Relaxed structures: amorphous SiO2/HfO2 with an oxide layer of 75% C and 25% Cs

Each slab has the added oxide between SiO2 below and HfO2 above. Learned potentials melted, quenched and relaxed it. DFT then relaxed only its middle, for up to 12 steps.

A slab (C6Cs2Hf24O109Si24), relaxed in r2SCAN:
165
Lattice="10.5 0 0 0 10.5 0 0 0 30" pbc="T T F"
O 4.412 6.795 5.109
O 7.144 5.593 5.211
O 6.762 8.245 5.249
O 9.366 8.758 5.258
O 7.743 0.365 5.443
O 1.712 7.989 5.44
O 1.966 5.513 5.645
Si 6.051 6.814 5.624
O 9.973 4.476 5.692
Si 2.872 6.86 5.83
Si 7.913 9.271 5.838
O 7.751 3.126 5.988
Si 8.308 4.665 6.014
O 5.55 1.588 6.119
Si 0.274 8.526 6.077
Si 7.18 1.645 6.318
Si 0.908 4.649 6.551
O 0.64 10.018 6.569
O 3.124 0.401 6.67
O 1.903 3.441 7.074
Si 4.538 0.977 7.237
O 5.881 6.712 7.236
O 10.245 7.582 7.277
O 8.402 5.485 7.412
O 3.268 7.054 7.408
Si 1.796 0.036 7.54
O 7.734 9.245 7.487
O 4.245 4.676 7.612
O 7.498 1.3 7.896
O 0.429 5.288 7.984
Si 4.544 6.226 7.994
Si 3.195 3.532 8.086
Si 9.655 6.299 8.062
O 5.365 10.351 8.087
O 4.045 2.17 8.195
O 1.057 1.199 8.434
Si 6.973 10.341 8.445
O 2.264 9.379 8.585
O 4.868 6.421 9.536
O 2.845 4.03 9.601
O 9.203 6.637 9.584
Si 0.801 1.312 10.011
O 7.092 9.878 9.991
Si 2.45 9.502 10.184
O 9.899 0.581 10.436
O 0.652 2.795 10.47
O 4.003 9.159 10.52
O 2.062 0.502 10.678
O 7.1 5.475 10.815
Si 8.721 5.8 10.896
Si 5.55 5.941 10.905
O 9.51 4.411 10.982
O 1.486 8.52 11.037
Si 2.948 4.637 11.098
O 2.531 6.216 11.166
O 7.458 1.49 11.422
O 4.584 4.747 11.494
Si 7.06 10.371 11.539
Si 9.072 1.071 11.736
O 5.583 7.293 11.799
Si 0.203 3.6 11.887
Si 4.677 8.62 11.887
O 4.209 1.92 12.134
O 1.922 3.911 12.11
Si 2.078 7.448 12.098
O 9.031 6.593 12.298
O 5.743 9.811 12.316
O 8.476 10.137 12.394
O 9.865 2.201 12.562
O 3.389 8.2 12.819
C 3.402 1.676 12.933
O 0.994 7.036 13.202
O 10.385 4.545 13.276
Cs 7 3.689 13.367
Si 10.134 6.127 13.444
O 2.644 1.401 13.761
O 4.136 4.763 14.637
O 6.538 6.425 14.603
O 9.646 6.411 14.949
O 5.159 2.095 15.336
C 6.912 7.115 15.45
O 2.912 9.646 15.636
C 5.552 1.043 15.717
C 3.792 4.827 15.741
Cs 10.138 9.662 15.676
C 3.575 8.697 15.817
O 4.281 7.778 15.96
O 5.979 10.485 16.003
O 7.272 7.842 16.287
O 7.718 3.919 16.641
O 0.817 4.183 16.787
O 3.462 4.899 16.848
Hf 0.004 5.949 16.773
O 1.354 7.372 16.794
C 8.022 2.854 16.957
O 8.352 1.752 17.186
O 9.023 6.357 18.082
O 3.052 2.143 18.389
O 6.008 6.045 18.425
O 5.913 1.969 18.469
O 8.378 9.287 18.453
O 3.1 9.395 18.515
O 0.593 9.456 18.536
O 0.506 2.086 18.577
Hf 1.733 3.756 18.553
O 5.867 9.17 18.562
Hf 1.828 7.764 18.729
O 0.997 5.773 18.774
Hf 7.264 7.527 18.836
Hf 6.991 0.351 18.896
Hf 1.98 0.538 19.054
O 3.509 4.252 19.566
O 8.812 4.062 19.76
O 3.497 7.285 19.818
Hf 4.599 2.393 19.912
O 8.627 0.726 20.033
Hf 4.883 5.687 20.008
Hf 9.829 5.771 20.016
Hf 9.739 9.322 20.036
Hf 9.772 2.394 20.138
Hf 4.507 9.171 20.055
O 8.639 7.464 20.337
O 3.478 0.565 20.366
O 0.667 7.673 20.448
O 0.784 3.901 20.483
O 5.959 0.367 20.553
O 0.653 0.473 20.598
O 5.832 3.95 20.583
O 5.97 7.549 20.553
O 4.764 2.255 22.193
O 10.018 2.254 22.169
O 4.763 5.754 22.192
O 10.017 5.753 22.169
O 4.763 9.254 22.193
O 10.017 9.253 22.169
O 2.046 2.247 22.378
O 7.291 2.256 22.377
O 2.045 5.749 22.376
O 7.29 5.754 22.377
O 2.046 9.25 22.379
O 7.288 9.255 22.379
Hf 0.932 0.499 22.657
Hf 6.176 0.505 22.674
Hf 0.931 3.998 22.654
Hf 6.176 4.004 22.675
Hf 0.931 7.5 22.654
Hf 6.176 7.503 22.675
Hf 3.511 2.248 23.776
Hf 8.768 2.253 23.757
Hf 3.51 5.748 23.774
Hf 8.768 5.752 23.757
Hf 3.512 9.248 23.776
Hf 8.767 9.253 23.757
O 4.806 0.502 24.149
O 10.059 0.503 24.125
O 10.062 4 24.125
O 4.807 7.5 24.149
O 10.061 7.504 24.124
O 2.363 0.498 24.197
O 7.62 0.506 24.192
O 2.364 3.999 24.192
O 4.807 4.002 24.15
O 7.622 4.005 24.193
O 2.363 7.498 24.192
O 7.622 7.503 24.191

A slab (C6Cs2Hf24O109Si24), relaxed in r2SCAN:
165
Lattice="10.5 0 0 0 10.5 0 0 0 30" pbc="T T F"
O 4.008 6.889 5.069
O 0.987 2.714 5.207
O 1.86 5.415 5.196
O 1.375 8.033 5.253
O 0.278 0.039 5.4
O 5.607 4.732 5.44
O 6.736 7.254 5.454
O 9.162 8.438 5.607
Si 2.464 6.873 5.666
O 5.872 1.86 5.791
Si 0.933 4.253 5.829
Si 5.41 6.345 5.764
O 9.908 4.815 5.935
Si 0.179 8.973 5.906
Si 1.073 1.298 6.059
O 6.916 9.828 6.053
Si 7.649 8.38 6.245
O 2.594 0.757 6.28
Si 6.163 3.413 6.257
O 7.766 3.491 6.276
Si 6.219 0.589 6.788
Si 8.824 4.387 7.075
O 2.664 7.051 7.286
O 1.383 4.031 7.358
O 5.21 6.527 7.362
O 4.829 0.07 7.484
O 0.377 8.959 7.505
O 0.527 1.597 7.589
Si 3.307 0.58 7.735
O 5.564 3.476 7.758
O 8.032 5.595 7.755
O 7.292 1.156 7.9
O 7.77 8.082 7.855
Si 3.836 6.4 8.213
Si 0.557 3.048 8.337
O 9.531 3.603 8.315
O 3.46 4.846 8.336
O 3.392 2.081 8.358
Si 4.21 3.451 8.621
O 2.446 10.055 8.698
Si 7.924 6.79 8.817
Si 1.066 9.205 8.931
Si 7.671 0.973 9.487
O 9.344 6.738 9.57
O 1.325 7.726 9.609
O 4.163 7.049 9.673
O 1.206 3.181 9.811
O 6.735 6.599 9.916
O 8.232 10.011 9.878
O 0.181 10.006 9.985
O 8.81 2.008 10.08
O 4.575 3.459 10.152
O 6.346 1.341 10.41
Si 0.134 7.04 10.485
Si 5.365 6.833 10.771
O 0.691 5.589 11.047
Si 9.356 9.656 11.105
Si 1.098 4.016 11.21
O 10.111 8.168 11.533
Si 4.29 3.991 11.618
Si 9.229 2.018 11.658
O 4.909 5.518 11.687
O 5.555 8.161 11.727
Cs 2.521 0.237 11.851
O 2.631 3.945 11.879
O 9.785 0.534 12.009
Si 6.287 1.676 12.012
O 10.376 3.186 11.982
O 8.031 9.238 12.162
O 7.781 2.241 12.441
O 5.153 2.82 12.412
Si 6.523 9.178 12.607
O 5.903 0.21 12.702
O 7.848 6.408 12.834
C 8.93 6.165 13.2
O 2.322 7.872 13.458
O 9.977 5.846 13.61
O 6.632 8.459 14.162
C 1.95 7.769 14.552
O 9.949 9.11 14.598
C 9.259 10.034 14.734
O 2.688 0.13 14.883
O 8.562 0.444 14.898
O 0.879 1.466 14.903
O 4.803 1.984 15.229
C 5.928 8.408 15.296
O 4.846 9.12 15.344
C 1.868 0.975 15.415
O 1.567 7.623 15.636
C 5.855 2.169 15.927
Cs 10.001 3.92 16.072
O 6.333 3.317 16.167
O 6.288 7.678 16.253
Hf 4.197 0.278 16.389
O 6.352 1.057 16.445
O 2.291 1.26 16.674
O 10.291 6.377 17.921
O 2.506 9.361 17.902
O 10.361 1.947 17.995
O 2.542 6.207 17.956
O 5 9.881 17.998
O 4.902 2.268 18.129
O 5.192 5.865 18.091
O 10.391 9.381 18.12
Hf 6.199 4.075 18.196
O 7.474 9.354 18.273
Hf 1.105 0.46 18.351
O 7.661 5.502 18.41
Hf 6.599 7.441 18.436
Hf 1.304 7.65 18.377
Hf 6.575 0.711 18.639
O 7.583 2.65 18.663
Hf 3.683 5.92 19.503
Hf 9.348 5.945 19.549
O 2.719 0.791 19.59
Hf 9.328 2.26 19.647
Hf 3.809 9.441 19.634
O 2.767 4.115 19.704
Hf 9.059 9.304 19.661
Hf 3.816 2.511 19.792
O 8.017 7.529 19.86
O 5.273 7.782 19.915
O 8.086 0.585 19.965
O 2.697 7.74 19.957
O 5.38 4.035 20.072
O 10.083 4.109 20.058
O 0.06 7.639 20.128
O 0.094 0.568 20.152
O 5.282 0.609 20.191
O 4.118 2.375 21.791
O 9.369 2.378 21.779
O 4.118 5.874 21.791
O 9.372 5.88 21.776
O 4.114 9.382 21.791
O 9.368 9.389 21.777
O 1.4 2.379 21.982
O 6.646 2.376 21.985
O 1.401 5.876 21.979
O 6.646 5.879 21.977
O 1.397 9.381 21.984
O 6.644 9.379 21.978
Hf 0.284 0.631 22.264
Hf 5.53 0.628 22.274
Hf 0.286 4.127 22.262
Hf 5.533 4.127 22.271
Hf 0.287 7.628 22.26
Hf 5.532 7.628 22.272
Hf 2.87 2.376 23.377
Hf 8.124 2.377 23.367
Hf 2.869 5.874 23.375
Hf 8.123 5.879 23.361
Hf 2.868 9.378 23.378
Hf 8.121 9.379 23.363
O 9.417 0.631 23.74
O 4.166 4.123 23.747
O 9.417 4.13 23.733
O 4.167 7.626 23.747
O 9.419 7.631 23.73
O 1.722 0.629 23.798
O 4.166 0.627 23.752
O 6.976 0.626 23.796
O 1.722 4.128 23.798
O 6.977 4.131 23.793
O 1.724 7.625 23.793
O 6.978 7.63 23.791

A slab (C6Cs2Hf24O109Si24), relaxed in r2SCAN:
165
Lattice="10.5 0 0 0 10.5 0 0 0 30" pbc="T T F"
O 7.545 0.778 5.035
O 10.329 0.141 5.151
O 1.851 8.677 5.263
O 4.796 1.503 5.379
O 2.276 0.732 5.529
O 6.737 3.185 5.547
O 2.401 5.958 5.481
Si 8.825 0.057 5.764
Si 6.364 1.635 5.792
O 4.416 7.71 5.764
O 8.548 8.969 5.758
Si 2.773 7.508 5.916
Si 1.202 10.078 5.856
O 2.776 3.269 6.039
O 6.147 5.694 5.959
Si 3.366 1.736 6.146
Si 2.027 4.667 6.449
O 0.393 4.509 6.495
Si 6.69 4.343 6.66
O 9.346 6.672 6.7
Si 5.548 6.995 6.721
Si 8.456 7.984 7.024
O 8.212 4.478 7.202
O 6.854 7.806 7.232
O 8.913 0.657 7.296
Si 9.656 5.201 7.311
O 6.475 1.238 7.374
O 0.888 9.844 7.447
O 2.497 7.604 7.516
O 3.584 1.217 7.662
O 5.593 3.934 7.802
O 2.55 5.073 7.937
O 4.798 6.534 8.081
O 9.142 8.653 8.329
Si 7.773 1.135 8.358
Si 3.217 6.475 8.427
Si 0.05 9.358 8.749
O 10.115 5.268 8.858
O 8.242 2.533 9.036
Si 3.922 1.046 9.21
Si 5.292 3.676 9.377
O 7.41 0.199 9.627
O 5.129 2.07 9.607
O 0.848 8.263 9.654
O 10.27 0.073 9.802
O 4.383 10.081 9.779
O 2.549 1.407 10
O 3.922 4.236 10.008
O 3.075 6.812 9.964
O 6.596 4.297 10.139
Si 7.851 3.303 10.422
Si 10.366 5.016 10.43
O 1.356 4.467 10.743
O 7.369 7.62 10.744
O 9.174 4.046 10.973
Si 7.305 0.608 11.207
O 10.208 6.43 11.213
Si 0.574 7.798 11.187
Si 2.888 4.256 11.278
Si 10.2 0.007 11.438
O 7.213 2.216 11.437
Si 4.579 9.794 11.391
Si 3.309 7.044 11.544
Si 2.414 1.362 11.626
O 4.436 8.202 11.746
C 7.452 7.221 11.83
O 6.067 10.287 11.84
O 10.289 8.972 11.94
O 8.715 0.348 11.955
O 0.882 0.968 12.004
O 3.451 0.209 12.141
O 2.877 2.854 12.103
O 3.456 5.534 12.146
O 1.905 7.62 12.066
O 7.536 6.823 12.914
O 9.748 1.076 14.703
O 1.429 3.786 14.79
Cs 0.003 6.339 14.805
C 8.598 0.983 14.89
O 1.425 9.293 14.856
O 4.759 10.065 14.936
O 7.45 0.948 15.012
O 2.92 7.652 15.248
C 2.285 8.619 15.585
C 1.861 3.139 15.746
C 5.366 9.579 15.788
O 1.636 1.83 15.88
Hf 0.805 0.118 16.373
O 7.639 6.366 16.379
O 6.016 9.098 16.628
O 2.605 3.646 16.694
O 9.565 9.848 16.732
Cs 5.742 3.599 16.82
O 9.148 4.756 16.85
O 2.309 9.187 16.834
C 8.2 5.587 17.13
O 0.956 0.191 18.414
O 8.038 2.713 18.396
O 7.806 5.456 18.433
O 0.57 2.829 18.503
O 3.968 5.191 18.524
O 7.512 0.065 18.621
O 0.728 5.398 18.631
O 4.249 8.023 18.604
O 4.219 0.036 18.714
Hf 2.307 4.119 18.698
Hf 9.315 9.442 18.676
Hf 9.466 3.968 18.899
O 7.912 8.07 19.016
Hf 2.555 9.165 18.997
O 0.399 8.179 19.07
Hf 5.95 9.191 19.054
O 5.804 2.393 19.881
O 2.638 2.463 19.863
Hf 7.637 1.579 19.96
Hf 4.224 6.436 20.02
Hf 0.713 1.459 20.062
Hf 7.485 6.467 20.233
Hf 0.802 6.585 20.229
Hf 4.263 1.316 20.272
O 2.529 7.644 20.331
O 9.57 0.022 20.398
O 9.479 2.548 20.437
O 5.883 7.689 20.396
O 9.408 5.514 20.535
O 2.39 5.179 20.578
O 5.957 5.243 20.57
O 5.926 10.426 20.634
O 2.366 10.478 20.584
O 0.689 3.485 22.201
O 4.19 3.485 22.198
O 7.693 3.487 22.197
O 0.682 8.736 22.194
O 4.191 8.735 22.194
O 7.702 8.737 22.194
O 0.69 0.763 22.388
O 4.191 0.76 22.39
O 7.693 0.763 22.385
O 0.688 6.011 22.39
O 4.189 6.01 22.391
O 7.69 6.012 22.386
Hf 2.437 4.896 22.684
Hf 5.94 4.896 22.68
Hf 9.438 4.894 22.681
Hf 2.438 10.149 22.677
Hf 5.943 10.148 22.675
Hf 9.441 10.144 22.679
Hf 0.69 2.229 23.783
Hf 4.191 2.232 23.78
Hf 7.693 2.23 23.779
Hf 0.687 7.483 23.778
Hf 4.19 7.482 23.777
Hf 7.692 7.482 23.776
O 2.436 8.775 24.145
O 5.943 8.775 24.145
O 2.44 1.083 24.204
O 5.942 1.083 24.203
O 9.44 1.079 24.206
O 2.44 3.525 24.156
O 5.942 3.524 24.151
O 9.436 3.522 24.155
O 2.438 6.336 24.206
O 5.94 6.335 24.204
O 9.437 6.331 24.206
O 9.441 8.774 24.157

A slab (C6Cs2Hf24O109Si24), relaxed in r2SCAN:
165
Lattice="10.5 0 0 0 10.5 0 0 0 30" pbc="T T F"
O 3.939 5.173 5.074
O 6.318 6.711 5.051
O 8.316 8.392 5.229
O 1.421 1.264 5.304
O 9.181 1.003 5.371
O 1.202 4.577 5.369
O 3.978 0.631 5.505
O 5.67 9.144 5.537
O 0.269 9.429 5.505
O 8.992 4.563 5.567
O 10.44 6.802 5.577
O 6.534 1.057 5.729
Si 5.37 5.598 5.742
Si 6.825 8.054 5.812
Si 0.126 0.5 5.888
O 6.305 4.277 5.899
Si 9.786 8.22 5.935
Si 2.709 4.539 5.961
Si 10.389 5.257 6.05
Si 5.329 0.082 6.18
Si 2.78 1.459 6.174
O 3.137 3.019 6.258
Si 7.97 1.132 6.452
Si 7.769 4.099 6.557
O 8.038 2.604 7.087
O 4.993 6.322 7.143
O 2.613 5.385 7.345
O 7.034 8.044 7.441
O 0.086 0.824 7.5
O 9.595 8.329 7.551
O 8.042 10.459 7.564
O 2.591 0.856 7.675
O 10.423 5.112 7.684
O 5.168 0.045 7.803
O 7.86 4.992 7.907
Si 8.206 8.943 8.129
Si 3.793 6.082 8.186
Si 1.27 0.757 8.601
Si 9.235 4.966 8.776
O 3.303 7.442 8.905
O 4.393 5.07 9.288
Si 5.101 0.284 9.394
O 1.151 9.854 9.396
O 1.313 1.92 9.727
O 9.412 3.622 9.679
O 8.15 8.882 9.719
O 9.107 6.175 9.85
O 6.607 0.597 9.915
O 4.304 1.636 9.894
O 4.503 9.441 10.124
Si 3.668 8.057 10.37
Si 5.072 5.377 10.719
O 6.67 5.571 10.695
Si 1.095 9.476 10.978
Si 8.155 5.988 11.168
O 4.457 6.85 11.168
O 2.312 8.418 11.21
Si 9.273 3.317 11.275
Si 8.538 8.862 11.291
Si 7.049 0.985 11.426
Si 1.439 1.885 11.358
Si 4.426 2.39 11.358
O 10.154 8.906 11.412
O 8.154 2.164 11.48
O 4.812 3.97 11.496
O 1.29 0.339 11.829
O 2.893 2.346 11.927
O 0.198 2.8 11.886
O 8.104 7.421 11.921
O 8.801 4.719 11.988
O 1.683 5.443 12.02
O 7.765 10.121 12.002
O 5.649 1.551 12.117
C 1.298 6.176 12.841
O 4.971 8.814 13.481
O 0.905 6.908 13.652
C 4.485 7.83 13.87
O 3.955 6.853 14.207
O 8.925 9.195 14.722
O 1.676 1.814 14.898
O 2.02 4.109 14.945
C 1.847 2.963 14.961
C 9.477 9.926 15.418
O 10.053 0.189 16.085
O 5.771 7.91 16.204
Cs 5.232 0.556 16.349
O 9.675 3.413 16.273
C 9.946 4.51 16.551
O 10.21 5.615 16.773
C 6.691 7.927 17.024
Cs 2.879 6.408 17.334
O 7.303 9.06 17.323
O 7.114 6.839 17.629
O 2.16 10.134 17.576
O 1.929 2.713 17.679
Hf 0.867 1.074 17.887
O 7.812 1.212 17.98
O 10.032 0.05 19.084
O 4.441 0.861 19.131
O 9.329 8.019 19.141
O 4.22 8.252 19.111
Hf 8.098 9.905 19.071
O 10.126 2.513 19.196
O 3.903 4.419 19.185
O 8.549 4.615 19.322
Hf 7.992 2.545 19.413
Hf 3.072 9.848 19.37
Hf 7.937 6.563 19.479
Hf 2.345 3.26 19.588
O 1.177 4.918 19.597
O 1.805 1.089 19.757
O 6.977 8.453 20.079
O 6.247 3.105 20.259
O 7.209 0.73 20.369
O 1.625 8.873 20.425
O 6.317 6.087 20.539
Hf 10.204 4.384 20.727
Hf 5.302 1.263 20.815
Hf 4.957 4.615 20.806
Hf 5.153 7.91 20.806
Hf 10.385 8.232 20.839
Hf 0.046 1.225 20.855
O 9.38 6.343 21.207
O 8.99 2.67 21.33
O 3.881 2.8 21.298
O 1.1 2.946 21.281
O 4.25 9.844 21.277
O 3.922 6.343 21.374
O 9.378 9.864 21.35
O 5.13 1.062 22.976
O 10.379 1.062 22.974
O 5.13 4.567 22.975
O 10.38 4.571 22.971
O 5.131 8.068 22.975
O 10.382 8.069 22.973
O 2.603 1.072 23.169
O 7.852 1.073 23.169
O 2.603 4.571 23.17
O 7.851 4.571 23.168
O 2.603 8.07 23.168
O 7.854 8.07 23.169
Hf 3.717 2.822 23.462
Hf 8.966 2.823 23.458
Hf 3.718 6.322 23.459
Hf 8.968 6.321 23.456
Hf 3.718 9.821 23.458
Hf 8.968 9.821 23.456
Hf 1.132 1.068 24.558
Hf 6.383 1.069 24.56
Hf 1.131 4.57 24.558
Hf 6.383 4.57 24.56
Hf 1.132 8.069 24.558
Hf 6.384 8.069 24.559
O 5.089 2.82 24.933
O 10.34 2.822 24.927
O 5.089 6.324 24.931
O 10.339 6.322 24.93
O 5.09 9.822 24.931
O 10.339 9.821 24.93
O 2.28 2.82 24.985
O 7.53 2.822 24.985
O 2.28 6.32 24.983
O 7.531 6.319 24.984
O 2.28 9.82 24.982
O 7.531 9.82 24.982

A slab (C6Cs2Hf24O109Si24), relaxed in r2SCAN:
165
Lattice="10.5 0 0 0 10.5 0 0 0 31" pbc="T T F"
O 1.486 5.811 5.494
O 2.027 2.975 5.75
O 1.448 0.438 5.787
O 0.643 8.482 5.85
O 9.312 0.175 6.168
O 3.98 1.221 6.165
O 10.128 4.132 6.247
Si 1.259 4.335 6.207
O 6.756 0.891 6.33
Si 1.515 7.2 6.403
O 5.111 9.277 6.411
Si 0.287 9.986 6.41
Si 2.407 1.551 6.483
O 3.102 7.544 6.617
Si 5.26 0.381 6.736
Si 8.188 0.898 7.143
Si 4.492 8.036 7.295
O 7.865 5.227 7.423
O 8.543 2.497 7.469
Si 9.067 4.085 7.502
O 5.612 6.841 7.49
O 1.867 4.511 7.71
O 0.76 6.857 7.809
O 0.387 9.993 8.033
O 2.063 1.444 8.114
O 5.217 0.581 8.336
Si 6.961 6.324 8.289
O 8.077 10.421 8.488
Si 0.943 5.465 8.63
O 7.754 7.709 8.722
O 10.018 4.666 8.753
O 4.125 8.691 8.751
Si 0.948 0.635 9.034
Si 4.861 9.972 9.444
O 10.299 1.738 9.5
Si 7.739 9.165 9.483
O 6.48 5.524 9.618
O 8.121 3.506 10.03
O 1.758 5.669 10
O 6.253 9.388 10.034
O 1.385 10.346 10.339
O 4.005 0.016 10.637
Si 9.344 2.53 10.55
Si 7.134 4.583 10.754
O 8.684 9.127 10.812
O 2.107 7.938 11.347
O 8.484 1.484 11.438
Si 1.611 6.4 11.43
O 10.278 3.408 11.551
O 5.94 3.91 11.62
O 0.011 6.469 11.63
Si 1.586 9.448 11.656
O 7.965 5.561 11.752
Si 4.203 0.153 12.288
O 4.334 1.791 12.283
Si 9.067 9.167 12.399
Si 9.228 6.188 12.546
O 0.176 9.408 12.473
O 5.619 9.803 12.53
O 2.445 5.604 12.58
O 2.658 10.139 12.629
Si 5.317 2.934 12.777
Si 8.142 1.459 13.025
O 8.745 7.677 13.055
Si 10.324 3.554 13.177
O 8.368 10.35 13.319
O 6.704 2.191 13.388
Cs 5.463 7.097 13.517
O 1.399 3.418 13.592
O 4.221 3.886 13.63
O 9.716 5.027 13.595
O 9.349 2.355 13.747
Si 2.669 4.485 13.786
O 4.917 10.227 13.794
Cs 1.604 0.608 15.007
O 2.351 5.07 15.259
O 7.451 4.284 15.52
O 4.099 6.382 15.92
O 9.448 7.384 16.174
O 6.041 8.53 16.172
C 3.01 5.887 16.267
O 9.22 1.005 16.41
C 7.284 3.577 16.419
C 4.97 8.924 16.404
O 3.915 9.364 16.606
C 8.653 6.878 16.838
C 8.645 0.171 16.974
O 7.121 2.783 17.259
O 2.34 6.001 17.301
O 7.811 6.323 17.431
O 8.066 9.781 17.439
O 2.045 2.051 17.471
O 1.483 10.381 17.828
C 1.398 1.139 18.062
O 0.658 1.526 19.057
O 6.22 0.926 19.395
O 8.689 0.971 19.437
O 3.575 4.395 19.391
O 1.08 4.499 19.436
O 6.321 4.48 19.412
O 1.119 7.856 19.429
O 3.607 7.966 19.363
O 6.346 7.953 19.428
O 8.778 4.428 19.457
O 8.808 7.96 19.463
O 3.287 0.925 19.591
Hf 2.23 6.173 19.593
Hf 2.339 9.515 19.669
Hf 7.435 2.708 19.817
Hf 2.276 2.847 19.754
Hf 7.492 6.199 19.829
Hf 7.449 9.706 19.852
Hf 4.833 0.94 20.928
Hf 10.075 1.018 20.937
Hf 4.894 4.462 20.918
Hf 10.185 4.515 20.89
Hf 4.906 7.934 20.931
Hf 10.203 7.919 20.864
O 0.758 9.846 20.887
O 0.792 2.691 21.188
O 6.005 2.692 21.203
O 6.045 6.201 21.246
O 6.008 9.705 21.247
O 3.453 6.196 21.301
O 3.519 2.748 21.393
O 8.711 2.687 21.391
O 8.821 6.209 21.383
O 3.499 9.612 21.384
O 8.749 9.744 21.4
O 9.902 0.962 23.047
O 9.904 4.46 23.05
O 4.656 0.953 23.058
O 4.66 4.455 23.056
O 4.66 7.948 23.061
O 9.907 7.957 23.051
O 2.129 0.948 23.242
O 2.129 4.448 23.244
O 2.133 7.947 23.249
O 7.375 0.963 23.25
O 7.377 4.465 23.255
O 7.378 7.96 23.253
Hf 3.245 2.7 23.536
Hf 8.491 2.712 23.535
Hf 3.247 6.196 23.539
Hf 8.493 6.211 23.539
Hf 3.246 9.699 23.541
Hf 8.49 9.712 23.533
Hf 0.655 0.951 24.63
Hf 5.907 0.958 24.644
Hf 0.657 4.448 24.634
Hf 5.906 4.458 24.646
Hf 0.658 7.949 24.635
Hf 5.908 7.955 24.648
O 4.613 2.708 25.013
O 9.863 2.708 25.006
O 4.61 6.2 25.021
O 9.861 6.206 25.012
O 4.609 9.705 25.02
O 9.86 9.712 25.005
O 1.805 2.697 25.057
O 7.056 2.709 25.066
O 1.802 6.195 25.058
O 7.055 6.212 25.072
O 1.8 9.698 25.058
O 7.052 9.709 25.063

A slab (C6Cs2Hf24O109Si24), relaxed in r2SCAN:
165
Lattice="10.5 0 0 0 10.5 0 0 0 31" pbc="T T F"
O 3.78 10.468 5.489
O 1.109 0.936 5.567
O 6.567 9.819 5.747
O 9.047 0.356 5.778
O 8.426 7.992 5.906
Si 2.573 0.771 6.248
Si 8.095 9.594 6.28
Si 10.237 1.318 6.402
O 10.096 2.97 6.413
O 6.473 6.124 6.404
Si 5.128 10.182 6.413
O 3.135 2.263 6.587
O 8.878 5.301 6.652
Si 7.968 6.648 6.761
O 5.051 3.951 6.932
O 5.435 1.147 7.095
O 4.681 8.892 7.298
Si 4.541 2.48 7.383
Si 9.962 4.317 7.375
Si 5.628 5.337 7.555
O 0.673 5.413 7.654
O 2.347 10.496 7.684
O 8.275 9.634 7.892
O 10.433 0.871 7.957
O 2.32 7.533 8.073
O 4.578 6.407 8.163
O 7.896 7.128 8.331
Si 3.906 7.888 8.312
Si 0.96 6.769 8.548
O 10.276 7.886 8.536
Si 1.273 0.52 8.788
O 9.624 3.639 8.822
O 6.603 4.826 8.754
Si 8.754 8.41 8.844
O 4.354 2.448 8.989
O 2.026 1.712 9.585
O 3.963 8.391 9.823
O 0.85 9.974 9.94
O 1.05 6.208 10.064
Si 3.555 1.742 10.181
Si 6.898 5.374 10.241
O 8.503 9.023 10.316
Si 9.313 3.771 10.399
O 8.487 5.152 10.585
O 6.506 6.901 10.636
O 4.169 0.304 10.658
O 8.546 2.573 11.126
O 0.324 3.805 11.24
O 5.995 4.406 11.177
Si 3.899 9.264 11.168
O 3.614 2.676 11.467
Si 1.096 5.569 11.538
Si 0.985 10.059 11.564
O 2.671 5.146 11.752
O 2.418 9.34 11.874
Si 8.562 9.508 11.889
O 1.023 1.141 11.989
O 5.008 8.521 12.137
Si 6.32 7.494 12.151
O 10.165 9.417 12.244
O 8.043 0.503 12.326
Si 0.626 2.61 12.504
Si 3.218 3.825 12.507
O 7.586 8.413 12.615
Si 8.246 2.11 12.749
O 0.287 6.145 12.706
Si 6.049 4.479 12.796
O 6.254 6.117 13.081
O 7.131 3.295 13.196
O 9.754 2.526 13.322
O 1.893 3.24 13.295
O 4.553 4.116 13.38
O 2.657 7.713 14.169
C 2.376 6.618 14.445
O 7.997 1.3 14.664
O 2.167 5.513 14.779
Cs 9.751 4.785 15.498
O 10.492 9.105 15.491
O 6.484 4.795 15.554
C 9.527 8.482 15.638
O 8.605 7.775 15.734
O 2.206 0.371 15.815
C 1.373 1.188 15.926
C 8.18 1.363 15.922
C 5.819 3.939 15.924
O 5.733 7.421 15.928
O 0.562 2.022 15.972
Cs 5.429 10.481 16.111
O 5.093 3.11 16.215
C 4.745 7.007 16.325
O 8.152 2.511 16.549
O 8.319 0.239 16.553
O 3.736 6.535 16.652
O 7.013 4.864 18.422
O 9.489 4.858 18.425
O 7.034 8.313 18.44
O 1.778 1.325 18.522
O 6.965 1.292 18.528
O 1.774 4.796 18.485
O 1.804 8.329 18.535
O 9.512 8.291 18.508
O 4.278 8.421 18.518
O 4.222 1.303 18.568
O 9.492 1.335 18.644
O 4.226 4.781 18.613
Hf 8.175 3.024 18.752
Hf 8.214 10.109 18.77
Hf 2.923 6.552 18.94
Hf 8.172 6.592 18.891
Hf 2.944 3.076 18.985
Hf 2.927 10.07 18.989
Hf 0.303 4.806 19.999
Hf 5.643 4.816 20.025
Hf 0.333 8.326 20.03
Hf 5.638 8.351 20.015
Hf 0.345 1.328 20.068
Hf 5.618 1.312 20.05
O 6.736 3.085 20.23
O 1.48 3.088 20.348
O 1.448 6.546 20.299
O 6.736 6.578 20.299
O 6.751 10.056 20.268
O 9.444 3.129 20.449
O 1.47 10.071 20.367
O 4.21 3.054 20.536
O 4.201 6.607 20.495
O 9.436 6.552 20.483
O 9.449 10.036 20.47
O 4.206 10.069 20.541
O 0.1 1.322 22.18
O 5.353 1.323 22.185
O 0.103 4.818 22.178
O 5.352 4.824 22.186
O 0.102 8.319 22.179
O 5.355 8.319 22.184
O 2.827 1.325 22.381
O 8.073 1.323 22.373
O 2.825 4.826 22.38
O 8.075 4.826 22.372
O 2.825 8.327 22.381
O 8.077 8.323 22.373
Hf 3.941 3.077 22.67
Hf 9.19 3.074 22.659
Hf 3.939 6.577 22.672
Hf 9.191 6.574 22.66
Hf 3.941 10.075 22.673
Hf 9.19 10.075 22.661
Hf 1.354 1.324 23.766
Hf 6.607 1.322 23.767
Hf 1.353 4.822 23.766
Hf 6.609 4.824 23.767
Hf 1.352 8.323 23.767
Hf 6.609 8.321 23.767
O 0.06 3.075 24.134
O 5.314 3.076 24.142
O 0.06 6.574 24.134
O 5.313 6.579 24.142
O 0.061 10.074 24.134
O 5.315 10.073 24.142
O 2.502 3.074 24.194
O 7.754 3.074 24.186
O 2.499 6.574 24.195
O 7.756 6.572 24.19
O 2.501 10.075 24.197
O 7.756 10.073 24.189
